Relaxed surfaces of BeGa2Si2O8 (I41/acd)

Miller indices refer to the conventional cell with roughly a = 11.1 Å, c = 7.8 Å. A slab's termination, or an adsorbate's site, needn't be the most stable one. Unless it was free, the lattice is the bulk crystal's, which may come from another functional.

A (100) slab (8 Be, 16 Ga, 64 O and 16 Si atoms), relaxed in r2SCAN:
104
Lattice="7.7982 0 0 0 11.0514 0 0 0 24.9914" pbc="T T F"
O 5.884 0.252 6.78
O 3.864 5.273 6.78
O 0.842 6.859 6.92
O 1.107 9.718 6.92
Ga 2.599 6.579 7.207
Ga 7.149 9.998 7.207
O 3.179 8.29 7.91
O 6.569 8.287 7.91
O 7.118 2.461 7.952
O 2.629 3.064 7.952
Si 6.185 1.154 8.142
Si 3.563 4.371 8.142
Si 7.625 6.907 8.174
Si 2.123 9.67 8.174
O 6.59 5.739 8.333
O 3.157 10.838 8.333
Ga 0.975 2.763 8.643
O 2.61 5.557 8.752
Ga 4.874 8.289 8.754
O 7.138 11.02 8.752
O 4.986 1.359 9.305
O 4.762 4.167 9.305
Be 3.968 0.054 9.594
Be 5.78 5.471 9.594
O 0.758 6.953 9.583
O 1.192 9.624 9.583
O 1.087 1.341 9.902
O 0.863 4.185 9.902
Be 1.693 5.601 9.939
O 4.803 6.831 9.887
O 4.945 9.746 9.887
Be 0.257 10.976 9.939
Ga 4.874 2.763 10.659
Ga 0.975 8.289 10.935
O 3.003 0.131 11.06
O 3.004 2.761 11.118
O 6.743 2.764 11.118
O 6.744 5.395 11.06
Si 2.033 1.439 11.218
Si 7.714 4.087 11.218
O 2.838 5.654 11.208
O 2.926 8.248 11.155
O 6.822 8.329 11.155
O 6.91 10.923 11.208
Si 3.879 6.913 11.25
Si 5.869 9.664 11.25
Ga 6.787 1.26 12.537
O 4.887 1.425 12.469
O 0.968 1.463 12.482
O 0.982 4.063 12.482
O 4.86 4.101 12.469
Ga 2.96 4.266 12.537
Ga 6.787 6.786 12.454
O 0.968 6.989 12.509
O 4.887 6.951 12.522
O 0.982 9.589 12.509
O 4.86 9.626 12.522
Ga 2.96 9.792 12.454
Si 3.879 1.387 13.741
Si 5.869 4.138 13.741
O 2.838 0.128 13.783
O 2.926 2.722 13.837
O 6.822 2.803 13.837
O 6.91 5.398 13.783
Si 2.033 6.965 13.774
Si 7.714 9.612 13.774
O 3.003 5.657 13.931
O 3.004 8.287 13.873
O 6.743 8.29 13.873
O 6.744 10.92 13.931
Ga 0.975 2.763 14.056
Ga 4.874 8.289 14.332
Be 1.693 0.075 15.052
O 4.803 1.305 15.105
O 4.945 4.221 15.105
Be 0.257 5.45 15.052
O 1.087 6.866 15.089
O 0.863 9.711 15.089
O 0.758 1.427 15.409
O 1.192 4.099 15.409
Be 3.968 5.58 15.397
Be 5.78 10.997 15.397
O 4.986 6.885 15.686
O 4.762 9.692 15.686
O 2.61 0.032 16.239
Ga 4.874 2.763 16.237
O 7.138 5.494 16.239
Ga 0.975 8.289 16.349
O 6.59 0.214 16.659
O 3.157 5.312 16.659
Si 7.625 1.382 16.818
Si 2.123 4.144 16.818
Si 6.185 6.68 16.849
Si 3.563 9.897 16.849
O 7.118 7.987 17.04
O 2.629 8.59 17.04
O 3.179 2.764 17.081
O 6.569 2.761 17.081
Ga 2.599 1.053 17.785
Ga 7.149 4.473 17.785
O 0.842 1.333 18.072
O 1.107 4.193 18.072
O 5.884 5.778 18.212
O 3.864 10.799 18.212

A (100) slab (8 Be, 16 Ga, 64 O and 16 Si atoms), relaxed in r2SCAN with the first 52 atoms held:
104
Lattice="7.7982 0 0 0 11.0514 0 0 0 23.6877" pbc="T T F"
O 4.874 1.345 9.651
O 4.874 4.181 9.651
O 0.975 6.871 9.651
O 0.975 9.706 9.651
Be 0 0 9.76
Be 3.899 0 9.76
Be 1.95 5.526 9.76
Be 5.849 5.526 9.76
O 0.975 1.345 9.868
O 0.975 4.181 9.868
O 4.874 6.871 9.868
O 4.874 9.706 9.868
Ga 4.874 2.763 10.996
Ga 0.975 8.289 10.996
O 2.924 0.109 11.105
O 6.824 5.417 11.105
O 2.924 5.635 11.105
O 6.823 10.943 11.105
Si 1.95 1.428 11.188
O 2.944 2.736 11.192
O 6.804 2.79 11.192
Si 0 4.097 11.188
Si 3.899 6.954 11.188
O 2.905 8.262 11.192
O 6.843 8.315 11.192
Si 5.849 9.623 11.188
Ga 6.823 1.237 12.522
O 0.955 1.432 12.496
O 4.894 1.432 12.549
O 0.994 4.093 12.496
O 4.854 4.093 12.549
Ga 2.924 4.289 12.522
Ga 6.823 6.762 12.522
O 0.955 6.958 12.549
O 4.894 6.958 12.496
O 0.994 9.619 12.549
O 4.854 9.619 12.496
Ga 2.924 9.815 12.522
O 2.924 0.109 13.94
Si 3.899 1.428 13.857
O 2.905 2.736 13.853
O 6.843 2.79 13.853
Si 5.849 4.097 13.857
O 6.823 5.417 13.94
O 2.924 5.635 13.94
Si 1.95 6.954 13.857
O 2.944 8.262 13.853
O 6.804 8.315 13.853
Si 0 9.623 13.857
O 6.824 10.943 13.94
Ga 0.975 2.763 14.049
Ga 4.874 8.289 14.049
O 1.399 1.483 6.83
O 0.55 4.043 6.83
O 4.449 7.009 6.83
O 5.298 9.568 6.83
O 4.929 1.299 6.986
O 4.819 4.227 6.986
O 0.92 6.825 6.986
O 1.03 9.752 6.986
Ga 3.137 1.317 7.215
Ga 6.61 4.208 7.215
Ga 2.711 6.843 7.215
Ga 7.036 9.734 7.215
Ga 0.975 2.763 8.179
Ga 4.874 8.289 8.179
Si 5.847 1.348 8.303
O 6.803 2.653 8.334
O 2.945 2.873 8.334
Si 3.9 4.178 8.303
Si 0.001 6.874 8.303
O 6.844 8.179 8.334
O 2.904 8.398 8.334
Si 1.948 9.703 8.303
O 6.898 0.111 8.459
O 2.85 5.414 8.459
O 6.749 5.637 8.459
O 2.999 10.94 8.459
O 4.854 1.315 15.193
O 4.894 4.211 15.193
O 0.995 6.841 15.193
O 0.955 9.736 15.193
Be 1.902 0.082 15.293
Be 0.047 5.444 15.293
Be 3.946 5.607 15.293
Be 5.801 10.97 15.293
O 0.904 1.415 15.506
O 1.045 4.111 15.506
O 4.944 6.94 15.506
O 4.803 9.637 15.506
Ga 4.874 2.763 16.404
Ga 0.975 8.289 16.404
Si 7.444 1.392 16.52
Si 2.304 4.134 16.52
Si 6.203 6.918 16.52
Si 3.545 9.659 16.52
O 6.664 0.044 16.62
O 3.084 5.482 16.62
O 6.983 5.569 16.62
O 2.764 11.008 16.62
O 6.624 2.661 17.019
O 3.123 2.865 17.019
O 7.023 8.186 17.019
O 2.725 8.391 17.019

A (110) slab (8 Be, 16 Ga, 64 O and 16 Si atoms), relaxed in r2SCAN:
104
Lattice="7.7982 0 0 3.8991 7.8145 0 0 0 29.7022" pbc="T T F"
O 8.287 7.175 7.762
O 8.786 2.898 7.894
O 6.831 4.747 7.916
O 6.731 0.728 7.966
O 5.129 2.498 8.033
O 2.612 5.179 8.043
O 5.161 6.88 8.028
O 3.075 1.188 8.127
Ga 6.99 2.698 8.143
Ga 8.659 5.304 8.086
Si 5.044 0.826 8.229
Be 6.739 7.52 8.325
Be 3.929 7.719 8.826
Si 1.998 2.111 8.907
Si 5.774 5.625 8.866
O 1.018 1.078 9.763
O 4.776 4.752 9.754
O 6.728 6.612 9.791
O 2.933 3.015 9.887
Ga 2.845 5.001 9.894
O 5.001 0.886 9.952
O 6.808 2.992 10.033
O 8.69 4.846 10.017
O 10.794 6.952 10.013
Ga 4.84 2.88 10.103
Si 7.784 3.909 10.968
Si 9.818 7.787 11.003
Ga 1.001 1.069 11.736
Ga 6.825 6.725 11.725
O 6.872 0.934 11.918
O 2.933 0.953 11.904
O 8.787 3.019 11.891
O 6.783 4.779 11.913
O 4.905 6.85 11.931
O 8.755 6.915 11.881
O 4.876 2.863 12.016
O 2.934 4.932 11.958
Si 3.899 5.917 12.841
Si 3.9 1.861 12.881
Be 1.987 3.91 12.869
Be 5.828 3.905 12.924
O 2.936 2.864 13.747
O 0.974 0.911 13.815
O 4.91 0.945 13.79
O 4.853 4.933 13.752
O 6.855 6.891 13.813
O 10.706 6.852 13.765
Ga 6.851 1.074 13.945
O 6.823 3.03 13.918
O 8.789 4.777 13.899
Ga 8.778 6.727 13.942
Si 5.856 7.802 14.746
Si 7.808 3.911 14.899
O 2.942 0.868 15.727
Ga 2.913 2.825 15.7
Ga 4.885 4.986 15.703
O 4.875 6.935 15.746
O 8.791 2.988 15.83
O 6.809 4.822 15.832
O 6.829 1.034 15.898
O 4.855 2.953 15.855
O 2.958 4.861 15.88
O 8.81 6.779 15.893
Be 7.836 7.807 16.721
Si 5.865 2.037 16.765
Si 9.765 5.796 16.804
Be 11.677 7.803 16.776
O 4.889 1.036 17.629
O 6.832 2.945 17.741
O 2.893 2.965 17.727
O 8.759 4.863 17.714
O 10.73 6.781 17.687
O 6.881 6.933 17.732
O 0.977 0.879 17.754
O 4.908 4.798 17.764
Ga 8.763 2.829 17.909
Ga 6.839 4.987 17.92
Si 3.846 3.926 18.642
Si 5.88 7.804 18.677
Ga 4.925 1.018 19.542
O 2.956 0.906 19.612
O 2.87 4.76 19.632
O 4.974 6.867 19.628
O 4.764 3.012 19.693
O 6.832 0.883 19.758
Ga 10.819 6.712 19.751
O 8.747 2.82 19.882
O 6.936 5.101 19.854
O 8.888 6.961 19.891
Si 7.767 1.787 20.739
Be 9.735 3.993 20.819
Si 7.89 6.087 20.779
Be 6.925 4.193 21.32
Si 4.721 3.072 21.416
Ga 2.774 1.2 21.502
O 6.69 2.71 21.518
O 4.636 1.4 21.612
O 8.503 4.833 21.617
Ga 5.005 6.409 21.559
O 11.052 6.534 21.602
O 3.034 3.17 21.679
O 6.833 6.966 21.729
O 0.978 1 21.751
O 5.377 4.538 21.883

A (211) slab (12 Be, 24 Ga, 96 O and 24 Si atoms), relaxed in r2SCAN:
156
Lattice="8.7332 0 0 3.5108 13.0621 0 0 0 26.436" pbc="T T F"
O 8.227 2.442 6.952
O 4.74 5.043 6.982
O 2.196 6.054 7.26
O 1.211 0.465 7.402
O 5.816 2.783 7.4
O 2.823 3.395 7.54
O 7.504 9.294 7.469
Be 5.894 4.351 7.632
Si 3.336 5.067 7.734
O 6.599 0.312 7.754
Ga 1.067 2.5 7.841
O 4.44 9.847 7.798
Si 7.104 1.814 7.884
Ga 4.184 2.32 7.988
O 8.182 6.625 8.018
Ga 5.858 8.854 7.982
O 10.768 10.473 8.402
Ga 9.957 7.046 8.456
O 3.985 0.652 8.713
O 9.354 4.083 8.73
O 5.616 7.169 8.673
Be 7.091 12.195 8.781
Si 1.049 0.056 8.932
Si 3.269 9.604 8.894
O 8.302 11.262 8.921
O 6.551 4.8 9.011
O 3.027 7.972 8.977
Si 8.073 9.63 8.951
Ga 10.135 12.045 9.035
Si 7.031 6.383 9.073
O 3.744 5.386 9.358
O 5.682 11.973 9.387
O 1.44 1.555 9.492
O 7.358 2.182 9.52
Be 4.203 6.996 9.54
O 9.191 8.578 9.473
O 11.893 12.753 9.761
O 4.665 2.732 9.91
O 6.632 9.442 9.884
Si 9.687 4.522 10.195
O 10.006 6.132 10.169
Si 4.498 1.107 10.253
O 3.793 10.04 10.438
O 5.82 0.211 10.473
Ga 6.81 3.67 10.567
O 7.41 6.848 10.607
O 2.166 3.593 10.802
Be 1.842 1.991 10.889
Ga 5.533 10.747 10.929
Ga 3.9 4.322 10.985
Ga 7.588 0.886 11.099
O 4.681 7.423 11.139
O 3.194 1.009 11.209
O 8.433 4.332 11.248
O 10.009 10.643 11.153
Ga 9.282 7.502 11.27
Be 11.322 9.856 11.586
O 7.381 11.399 11.63
O 5.689 4.846 11.668
Ga 6.455 8.031 11.737
O 0.507 1.681 11.822
O 2.279 8.221 11.776
O 6.483 2.306 11.983
O 8.248 8.896 12.048
Si 8.699 10.495 12.065
O 3.16 5.655 12.22
O 4.841 12.104 12.164
Si 3.501 7.262 12.272
O 4.014 3.116 12.65
O 5.72 9.566 12.623
O 11.016 12.823 12.726
Ga 6.652 12.861 12.701
Be 8.723 4.71 12.816
O 9.244 6.28 12.852
O 4.927 0.532 13.1
Si 5.267 2.143 13.071
O 3.133 10.378 13.13
Si 6.039 5.332 13.23
Si 3.579 11.947 13.206
O 1.18 3.685 13.336
O 6.485 6.901 13.306
Si 0.84 2.074 13.365
O 9.107 10.999 13.584
Be 9.629 12.569 13.62
Ga 2.966 4.418 13.735
O 7.336 4.456 13.71
O 2.093 1.101 13.786
O 3.899 7.713 13.812
Si 6.117 10.018 14.164
O 6.458 11.624 14.216
O 4.778 5.175 14.272
Si 9.652 6.784 14.371
O 10.104 8.383 14.388
O 8.357 1.911 14.453
O 5.601 2.536 14.614
O 7.339 9.058 14.66
Ga 3.164 9.248 14.699
O 2.237 5.88 14.806
O 3.929 12.433 14.768
Be 7.029 7.423 14.85
O 2.914 3.208 15.227
Ga 9.07 9.777 15.166
O 9.919 12.947 15.188
Ga 7.252 3.331 15.337
O 8.342 6.636 15.283
O 4.937 9.857 15.297
Be 4.265 2.226 15.547
Ga 4.085 6.532 15.507
Ga 5.718 12.957 15.451
O 3.941 0.624 15.634
O 10.941 10.431 15.829
Ga 8.03 0.547 15.869
O 9.021 4.006 15.963
O 5.825 7.24 15.998
Si 1.61 3.11 16.183
Si 8.664 12.757 16.241
O 8.346 11.147 16.267
O 1.442 1.485 16.526
O 2.987 7.837 16.552
O 6.458 4.526 16.675
O 7.483 2.035 16.916
O 4.667 2.662 16.944
Be 5.415 10.283 16.896
O 3.936 5.306 17.049
O 9.161 8.701 16.963
O 5.874 11.893 17.078
Ga 8.217 5.234 17.401
Si 11.32 10.897 17.363
O 11.801 12.48 17.425
Si 5.058 4.161 17.504
O 10.049 6.018 17.515
Si 10.278 7.649 17.485
Si 6.349 7.675 17.542
O 6.592 9.307 17.459
O 5.486 0.134 17.705
O 2.122 3.565 17.723
Be 2.527 5.084 17.655
O 4.002 10.11 17.763
O 7.583 6.806 18.033
Ga 8.395 10.233 17.98
Ga 1.923 1.897 18.448
O 10.169 10.654 18.418
Ga 3.761 8.425 18.454
Ga 5.04 1.717 18.595
Si 7.737 2.403 18.552
O 5.178 7.432 18.638
O 8.242 3.905 18.682
Si 6.282 12.213 18.702
Be 3.724 12.929 18.804
O 3.284 0.822 18.896
O 9.025 1.434 19.036
O 4.897 3.752 19.034
O 10.847 7.985 18.967
O 7.422 11.226 19.176
O 6.614 1.775 19.484
O 4.878 12.236 19.454

A (101) slab (8 Be, 16 Ga, 64 O and 16 Si atoms), relaxed in r2SCAN:
104
Lattice="8.7332 0 0 1.7408 8.558 0 0 0 26.7462" pbc="T T F"
O 9.335 5.707 6.486
O 3.01 4.218 6.852
O 8.372 3.118 7.168
Si 8.499 4.686 7.383
Ga 2.184 5.685 7.414
O 1.567 0.961 7.717
O 6.98 5.265 7.715
O 4.934 7.451 7.743
Ga 3.78 3.323 8.189
Ga 8.992 1.953 8.409
O 5.747 2.706 8.453
O 2.328 7.211 8.475
Si 3.738 8.203 8.505
O 7.481 0.68 8.6
Ga 6.501 6.976 8.554
Be 6.2 4.238 8.714
O 9.483 4.723 8.845
O 4.661 4.91 8.811
Si 6.128 1.341 9.238
O 4.943 0.241 9.295
O 8.349 6.84 9.346
Be 9.671 7.826 9.287
O 3.114 2.495 9.548
O 7.215 4.38 10.077
Si 8.552 5.364 10.053
O 3.992 8.447 10.133
O 9.083 2.266 10.192
Si 4.486 5.413 10.341
O 5.715 6.514 10.263
O 6.507 1.605 10.864
O 3.091 6.021 10.941
O 9.997 8.192 10.937
Be 3.472 2.844 10.971
Ga 5.786 8.297 11.026
O 4.728 3.992 11.132
O 9.033 5.599 11.596
Si 0.813 2.521 11.675
O 2.116 3.508 11.745
Ga 3.014 7.97 11.729
Si 7.04 0.309 11.809
O 3.975 1.464 11.817
Ga 6.503 3.656 11.754
O 7.541 7.813 11.866
Ga 2.085 5.27 12.448
O 8.228 3.119 12.497
O 4.782 7.438 12.505
O 1.256 1.189 12.555
O 6.495 5.428 12.604
Be 7.838 6.368 12.581
O 5.752 2.72 13.273
Si 5.171 6.075 13.332
O 2.213 7.105 13.332
O 7.405 0.705 13.353
Si 4.447 1.734 13.353
O 3.866 5.09 13.413
Be 1.779 1.442 14.105
O 3.122 2.382 14.081
O 8.362 6.621 14.13
O 4.836 0.372 14.181
Ga 7.532 2.54 14.238
O 1.389 4.691 14.188
O 3.818 8.554 14.819
Ga 3.115 4.153 14.932
O 7.501 4.302 14.94
O 5.642 6.346 14.869
Si 2.578 7.501 14.876
Si 8.804 5.289 15.011
Ga 8.344 8.398 14.956
O 0.585 2.211 15.09
O 4.89 3.818 15.553
O 6.527 1.789 15.744
Be 6.146 4.966 15.715
Ga 5.572 8.071 15.66
O 10.094 8.175 15.748
O 3.111 6.205 15.821
Si 5.132 2.396 16.345
O 3.903 1.295 16.423
O 9.268 5.544 16.493
Si 1.065 2.446 16.632
O 2.403 3.43 16.608
O 7.366 7.921 16.552
O 6.504 5.315 17.138
O 1.268 0.97 17.339
Si 3.489 6.468 17.447
O 4.674 7.569 17.39
Be 10.421 8.542 17.399
O 8.868 3.086 17.84
O 4.956 2.9 17.875
Be 3.417 3.572 17.971
Ga 3.116 0.834 18.132
O 2.136 7.13 18.085
O 7.29 0.599 18.21
O 3.871 5.104 18.232
Si 7.62 8.164 18.18
Ga 9.359 5.857 18.277
Ga 5.837 4.487 18.496
O 4.683 0.358 18.942
O 2.637 2.544 18.97
O 8.05 6.849 18.969
Ga 7.434 2.125 19.271
Si 1.119 3.123 19.302
O 1.246 4.692 19.517
O 6.607 3.592 19.834
O 9.016 2.103 20.199
